Relaxed point defects in BeAl2O4 (Imma)

Each is one defect in a periodic cell, named by the atoms that it adds and removes. Nearby atoms may have rearranged, and its site needn't be the most stable one. Unless it was free, the lattice is the bulk crystal's, which may come from another functional.

N in place of one O atom (Al24Be12NO47, charge +1), loosely relaxed in r2SCAN:
84
Lattice="5.4242 0 7.6851 -5.4242 0 7.6851 -2.7121 -8.2276 3.8426" pbc="T T T"
Be 0.012 -1.386 2.929
O -1.383 -4.131 3.86
O -1.413 -1.372 3.879
O 1.413 -1.373 3.911
O -2.703 -5.479 5.64
O -2.7 -2.756 5.65
O -2.693 -8.157 5.7
O -2.691 -0.06 5.732
Al -1.355 -6.9 5.766
Al -1.356 -4.121 5.772
Al 1.349 -4.103 5.825
Al -1.353 -1.339 5.762
Al 1.352 -1.319 5.786
O -0.017 -0.083 5.799
O 2.702 -0.062 5.76
O -0.009 -5.481 5.884
O -0.015 -2.761 5.876
O -4.137 -6.893 7.551
O -4.161 -4.073 7.553
O -4.127 -1.366 7.612
O -1.301 -1.371 7.645
O 4.154 -1.365 7.627
Al -0.031 -8.224 7.715
O -1.336 -6.847 7.671
O -1.321 -4.129 7.665
O 1.25 -4.123 7.676
O 1.27 -1.377 7.651
Al -0.008 -0.015 7.707
Al -5.379 -5.485 7.884
Al -0.036 -5.485 8.047
Al -5.425 -2.721 8.034
Al -0.031 -2.744 8.069
Be -2.812 -6.894 8.575
Be -2.823 -4.058 8.57
Be 2.726 -4.11 8.598
Be -2.719 -1.388 8.596
Be 2.709 -1.401 8.581
O 2.818 -5.494 9.417
O -2.739 -2.713 9.417
O 2.73 -2.733 9.399
N -3.226 -5.501 9.496
O -4.836 -5.512 9.674
O -0.107 -5.495 9.803
O -5.399 -2.731 9.791
O -0.017 -2.732 9.817
Be -0.023 -6.84 10.613
Be -0.021 -4.108 10.617
Be -0.006 -1.398 10.631
Be -5.323 -6.941 10.656
Be -5.33 -4.007 10.698
Al 2.735 -2.74 11.147
Al 2.74 -5.485 11.171
Al -2.711 -2.726 11.168
Al -2.738 -5.484 11.306
Al -8.108 -8.222 11.495
O 1.445 -6.851 11.534
O -6.788 -6.841 11.529
O 1.464 -4.119 11.538
Al 2.72 -0.015 11.499
O -1.449 -6.855 11.586
O -1.465 -4.113 11.587
O -1.444 -1.365 11.587
O 1.44 -1.369 11.566
O -4.019 -6.892 11.652
O -4.001 -4.077 11.658
O -0.003 -8.169 13.439
Al -1.359 -6.927 13.45
Al 1.361 -6.935 13.388
O -2.718 -5.477 13.381
Al 1.36 -4.097 13.388
O -2.715 -2.745 13.417
Al -1.357 -1.305 13.448
Al 1.358 -1.313 13.427
O -5.444 -8.157 13.509
O -2.714 -8.166 13.458
Al -4.076 -6.932 13.505
O 0.004 -5.475 13.513
Al -1.36 -4.088 13.452
O -0.002 -2.741 13.485
O 0.009 -0.058 13.452
O -1.26 -6.848 15.322
O -1.243 -4.121 15.323
O -4.156 -6.85 15.362
Be -2.699 -6.835 16.285

N in place of one O atom (Al24Be12NO47, atomic moments summing to 0.7 μB), loosely relaxed in r2SCAN:
84
Lattice="5.4242 0 7.6851 -5.4242 0 7.6851 -2.7121 -8.2276 3.8426" pbc="T T T"
Be 0.003 -1.408 2.927
N -1.335 -4.115 3.901
O -1.438 -1.406 3.881
O 1.424 -1.37 3.889
O -2.71 -8.158 5.735
O -2.726 -5.48 5.704
O -2.725 -2.747 5.704
O -2.709 -0.072 5.734
O 2.708 -0.069 5.738
Al -4.068 -6.912 5.762
Al -1.359 -6.899 5.758
Al -4.066 -4.114 5.767
Al -1.354 -4.114 5.796
Al -4.068 -1.317 5.763
Al -1.357 -1.329 5.76
Al 1.353 -1.321 5.763
O -0.005 -0.069 5.777
O 0.01 -5.491 5.866
O 0.01 -2.74 5.866
O -4.136 -6.871 7.631
O -1.285 -6.861 7.632
O -4.152 -4.114 7.63
O -1.263 -4.114 7.643
O 1.274 -4.114 7.626
O -4.137 -1.357 7.631
O -1.287 -1.369 7.634
O 1.289 -1.358 7.636
O 4.141 -1.365 7.629
Al -0.005 0 7.679
Al -5.423 -5.49 8.033
Al 0.009 -5.49 8.041
Al -5.423 -2.74 8.034
Al 0.01 -2.738 8.041
Be -2.71 -6.832 8.59
Be -2.711 -4.114 8.593
Be 2.715 -4.115 8.577
Be -2.711 -1.396 8.591
Be 2.712 -1.394 8.581
O -2.705 -5.497 9.407
O 2.7 -5.498 9.391
O -2.705 -2.731 9.408
O 2.701 -2.732 9.392
O -5.398 -5.505 9.777
O 0.002 -5.498 9.796
O -5.4 -2.725 9.777
O 0.002 -2.731 9.796
Be -5.42 -6.822 10.611
Be -0.011 -6.834 10.61
Be -5.385 -4.116 10.604
Be -0.022 -4.114 10.612
Be -0.009 -1.395 10.61
Al 2.645 -5.479 11.137
Al 2.645 -2.751 11.137
Al -2.707 -5.488 11.159
Al -2.708 -2.74 11.16
Al 2.71 -8.223 11.523
Al -2.717 -0.004 11.522
Al 2.71 -0.005 11.522
O -3.999 -6.859 11.575
O -1.43 -6.86 11.573
O 1.416 -6.859 11.57
O -6.861 -6.823 11.565
O -3.945 -4.115 11.571
O -1.437 -4.115 11.577
O 1.405 -4.115 11.577
O -1.429 -1.37 11.572
O 1.417 -1.37 11.57
O -2.715 -8.16 13.422
Al -4.071 -6.908 13.448
Al -1.358 -6.909 13.445
O -2.708 -5.48 13.38
Al -4.07 -4.116 13.436
Al -1.357 -4.114 13.445
O -2.71 -2.75 13.38
Al -1.36 -1.32 13.444
O -5.431 -8.159 13.463
O 0 -8.163 13.467
O 0.002 -5.481 13.522
O 0.001 -2.747 13.523
O -0.001 -0.066 13.468
O -4.137 -6.872 15.321
O -1.285 -6.864 15.315
O -1.265 -4.115 15.311
Be -2.713 -6.836 16.267

N in place of one O atom (Al24Be12NO47, charge -1), loosely relaxed in r2SCAN:
84
Lattice="5.4242 0 7.6851 -5.4242 0 7.6851 -2.7121 -8.2276 3.8426" pbc="T T T"
Al 0 -0.013 0.055
Be -0.008 -1.349 2.865
O -1.44 -4.114 3.892
O -1.452 -1.384 3.903
O 1.454 -1.389 3.906
O -2.712 -5.441 5.683
O -2.711 -2.75 5.69
O -2.715 -0.07 5.743
O 2.716 -0.065 5.742
N -2.716 -8.216 5.753
Al -4.036 -6.97 5.764
Al -1.392 -6.977 5.766
O 0.008 -5.482 5.84
Al -1.357 -4.129 5.758
O 0.005 -2.752 5.837
Al -1.359 -1.322 5.755
Al 1.361 -1.315 5.755
O 0 -0.071 5.784
O -4.157 -4.116 7.629
O -1.268 -4.108 7.63
O 1.272 -4.109 7.633
O -4.124 -1.399 7.612
O -1.281 -1.369 7.631
O 1.281 -1.369 7.63
O 4.126 -1.402 7.611
O -4.163 -6.844 7.655
O -1.258 -6.844 7.655
Al -5.426 -5.487 8.043
Al 0.002 -5.484 8.038
Al -0.002 -2.741 8.04
Al -5.421 -2.74 8.059
Be -2.714 -6.827 8.569
Be -2.716 -4.113 8.588
Be 2.716 -4.111 8.597
Be -2.723 -1.397 8.591
Be 2.721 -1.395 8.591
O -2.712 -5.495 9.403
O 2.712 -5.489 9.413
O -2.709 -2.734 9.41
O 2.71 -2.73 9.412
O -5.42 -5.492 9.796
O -0.004 -5.479 9.791
O -5.423 -2.762 9.806
O -0.001 -2.725 9.794
Be -5.44 -6.823 10.618
Be 0.015 -6.812 10.619
Be -5.428 -4.117 10.618
Be 0.004 -4.106 10.614
Be 0.002 -1.394 10.62
Al -2.711 -5.488 11.155
Al 2.712 -5.493 11.173
Al -2.717 -2.741 11.165
Al 2.718 -2.745 11.169
Al -2.713 -8.221 11.524
O 1.412 -6.835 11.549
Al -2.712 -0.005 11.527
Al 2.711 0 11.526
O -3.995 -6.852 11.57
O -1.429 -6.851 11.569
O -6.836 -6.837 11.552
O -3.975 -4.123 11.581
O -1.447 -4.114 11.574
O 1.44 -4.105 11.57
O -1.418 -1.374 11.578
O 1.42 -1.37 11.576
O -2.71 -8.156 13.421
Al -4.068 -6.906 13.446
Al -1.353 -6.901 13.447
O -2.711 -5.477 13.38
Al -4.07 -4.119 13.448
Al -1.351 -4.114 13.447
Al 1.357 -4.124 13.442
O -2.712 -2.762 13.379
Al -1.351 -1.312 13.449
Al 1.352 -1.319 13.449
O -5.388 -8.167 13.474
O -0.036 -8.165 13.472
O -0.007 -5.477 13.52
O -0.003 -2.758 13.504
O 0.001 -0.067 13.481
O -4.132 -6.857 15.324
O -1.295 -6.856 15.324
O -1.27 -4.117 15.318
Be -2.712 -6.83 16.287

N in place of one O atom (Al24Be12NO47, charge +3), loosely relaxed in r2SCAN:
84
Lattice="5.4242 0 7.6851 -5.4242 0 7.6851 -2.7121 -8.2276 3.8426" pbc="T T T"
O -0.004 -1.85 1.895
N -0.005 -0.555 1.864
Be 0.002 -1.317 3.433
O -1.397 -4.138 3.911
O -1.429 -1.404 3.991
O 1.428 -1.402 3.99
Al -1.254 -6.76 5.742
O -2.711 -5.533 5.696
O -2.711 -2.772 5.69
O -2.704 -0.06 5.737
O 2.704 -0.048 5.738
O 0.006 -5.444 5.829
Al -1.349 -4.068 5.819
Al 1.368 -4.106 5.816
O 0.001 -0.08 5.813
O 0.002 -2.747 5.889
Al -1.367 -1.316 5.852
Al 1.379 -1.316 5.852
O -4.131 -1.358 7.524
O 4.128 -1.357 7.525
O -4.105 -6.868 7.591
O -1.326 -6.875 7.593
O -4.178 -4.104 7.636
Al -5.4 -8.219 7.684
Al -0.025 -8.217 7.689
O -1.281 -4.12 7.67
O 1.281 -4.112 7.673
O -1.298 -1.381 7.687
O 1.299 -1.379 7.689
Al 0.002 -0.014 7.716
Al -5.429 -2.707 7.774
Al -5.433 -5.477 8.075
Al 0.007 -5.481 8.09
Al 0.005 -2.752 8.072
Be -2.711 -6.816 8.593
Be -2.741 -4.123 8.601
Be 2.74 -4.123 8.594
Be -2.738 -1.392 8.568
Be 2.738 -1.393 8.564
O -2.733 -5.496 9.419
O 2.73 -5.501 9.406
O -2.879 -2.718 9.426
O 2.879 -2.72 9.429
O -5.427 -5.553 9.832
O 0 -5.517 9.831
O 0.003 -2.751 9.818
Be -5.39 -6.941 10.601
Be -0.033 -6.864 10.613
Be -0.011 -4.127 10.626
Be -0.005 -1.4 10.606
Be -5.417 -4.517 10.934
Al 2.693 -5.494 11.149
Al -2.692 -5.512 11.169
Al -2.71 -2.757 11.186
Al 2.707 -2.752 11.186
O -1.458 -1.371 11.539
O 1.458 -1.371 11.541
O -6.874 -6.887 11.607
O -4.005 -6.876 11.597
O -1.425 -6.876 11.598
O 1.452 -6.887 11.605
O -4.029 -4.127 11.591
O -1.468 -4.12 11.567
O 1.471 -4.127 11.573
O -2.712 -8.173 13.449
Al 1.253 -6.763 13.42
O -2.717 -5.483 13.38
Al -1.376 -4.128 13.427
Al 1.362 -4.09 13.431
O -2.711 -2.766 13.371
Al -1.376 -1.301 13.372
Al 1.363 -1.301 13.372
O -0.001 -0.055 13.388
O -5.503 -8.16 13.464
O 0.079 -8.162 13.465
Al -4.052 -6.923 13.465
Al -1.371 -6.924 13.459
O -0.007 -5.447 13.493
O 0 -2.751 13.496
O -4.166 -6.853 15.314
O -1.256 -6.848 15.31
O -1.247 -4.095 15.325
Be -2.716 -6.827 16.25
Al -2.715 -8.213 19.065

N in place of one O atom (Al24Be12NO47, charge +2, atomic moments summing to 0.8 μB), loosely relaxed in r2SCAN:
84
Lattice="5.4242 0 7.6851 -5.4242 0 7.6851 -2.7121 -8.2276 3.8426" pbc="T T T"
N -0.001 -0.287 1.831
O -0.001 -1.678 1.879
Be 0 -1.261 3.371
O -1.4 -4.14 3.907
O -1.435 -1.396 3.983
O 1.432 -1.394 3.984
Al -1.295 -6.866 5.741
O -2.711 -5.553 5.694
O -2.712 -2.788 5.691
O -2.706 -0.072 5.739
O 2.706 -0.054 5.739
O 0.002 -5.471 5.827
Al -1.354 -4.111 5.811
Al 1.367 -4.114 5.809
Al -1.371 -1.334 5.84
Al 1.379 -1.321 5.841
O -0.002 -0.09 5.811
O 0 -2.76 5.882
O -4.112 -1.353 7.526
O 4.113 -1.351 7.527
O -4.119 -6.872 7.61
O -1.31 -6.882 7.611
Al -5.417 -8.223 7.692
Al -0.008 -8.225 7.693
O -4.176 -4.094 7.65
O -1.281 -4.13 7.662
O 1.275 -4.119 7.664
O -1.292 -1.387 7.68
O 1.291 -1.385 7.681
Al 0 -0.013 7.715
Al -5.425 -2.666 7.848
Al -5.425 -5.475 8.058
Al 0.001 -5.492 8.078
Al 0.001 -2.761 8.069
Be -2.712 -6.822 8.595
Be -2.732 -4.122 8.611
Be 2.732 -4.115 8.604
Be -2.733 -1.404 8.586
Be 2.734 -1.401 8.582
O -2.729 -5.502 9.419
O 2.727 -5.498 9.406
O -2.844 -2.733 9.431
O 2.843 -2.729 9.431
O -5.421 -5.549 9.817
O -0.005 -5.513 9.823
O 0 -2.751 9.817
Be -5.406 -6.933 10.6
Be -0.017 -6.854 10.616
Be -0.01 -4.13 10.624
Be -0.003 -1.403 10.608
Be -5.42 -4.517 10.925
Al -2.688 -5.516 11.169
Al 2.688 -5.493 11.151
Al -2.711 -2.757 11.181
Al 2.708 -2.757 11.18
O -1.448 -1.381 11.548
O 1.45 -1.382 11.549
O -6.861 -6.873 11.577
O -4.005 -6.874 11.587
O -1.424 -6.875 11.591
O 1.44 -6.875 11.58
O -4.025 -4.133 11.589
O -1.464 -4.124 11.575
O 1.463 -4.128 11.58
O -2.712 -8.174 13.446
Al 1.293 -6.865 13.423
O -2.715 -5.483 13.386
Al -1.37 -4.125 13.443
Al 1.356 -4.122 13.445
O -2.713 -2.766 13.373
Al -1.366 -1.306 13.385
Al 1.356 -1.316 13.384
O 0.002 -0.058 13.384
O -5.451 -8.173 13.47
O 0.026 -8.172 13.474
Al -4.059 -6.923 13.46
Al -1.366 -6.924 13.457
O -0.003 -5.469 13.512
O 0 -2.759 13.503
O -4.156 -6.854 15.316
O -1.265 -6.845 15.314
O -1.243 -4.084 15.338
Be -2.713 -6.82 16.25
Al -2.713 -8.209 19.066
